Relaxed structures from a DFT study of gaseous WCp(CO)2; name: dicarbonyl(cyclopentadienyl)tungsten

They can include metastable forms and fragments. An ion may have rearranged or come apart. Learned potentials proposed many of the starting structures.

The neutral form of WCp(CO)2 (7 C, 5 H, 2 O and 1 W atoms, quartet), relaxed in ωB97X-D3(BJ):
15
pbc="F F F"
W -0.331 -0.647 -0.48
C 1.516 0.708 0.105
C 1.076 0.052 1.293
C -0.242 0.518 1.577
C -0.603 1.476 0.582
C 0.483 1.593 -0.327
H 2.485 0.575 -0.376
H 1.65 -0.659 1.887
H -0.859 0.214 2.423
H -1.543 2.024 0.531
H 0.522 2.247 -1.198
C -0.173 -2.633 -0.535
O -0.068 -3.784 -0.551
C -1.591 -0.805 -2.02
O -2.323 -0.877 -2.911

The cation of WCp(CO)2 (7 C, 5 H, 2 O and 1 W atoms, charge +1, singlet), relaxed in ωB97X-D3(BJ):
15
pbc="F F F"
W -0.146 0.903 -0.573
C -0.216 -0.864 0.736
C 0.032 -1.343 -0.598
C 1.339 -0.909 -0.986
C 1.889 -0.149 0.069
C 0.933 -0.096 1.134
H -1.076 -1.108 1.359
H -0.623 -1.994 -1.177
H 1.822 -1.113 -1.944
H 2.868 0.334 0.065
H 1.087 0.371 2.107
C -1.081 2.074 0.768
O -1.604 2.669 1.585
C -2.067 0.707 -1.135
O -3.155 0.519 -1.411

The anion of WCp(CO)2 (7 C, 5 H, 2 O and 1 W atoms, charge -1, triplet), relaxed in ωB97X-D3(BJ):
15
pbc="F F F"
W -0.306 -0.751 -0.44
C 1.502 0.695 0.061
C 1.104 0.14 1.313
C -0.242 0.539 1.556
C -0.667 1.386 0.482
C 0.419 1.483 -0.451
H 2.477 0.568 -0.412
H 1.706 -0.51 1.948
H -0.839 0.267 2.427
H -1.63 1.889 0.402
H 0.431 2.078 -1.363
C -0.065 -2.707 -0.456
O 0.104 -3.875 -0.444
C -1.601 -0.677 -1.879
O -2.393 -0.524 -2.744
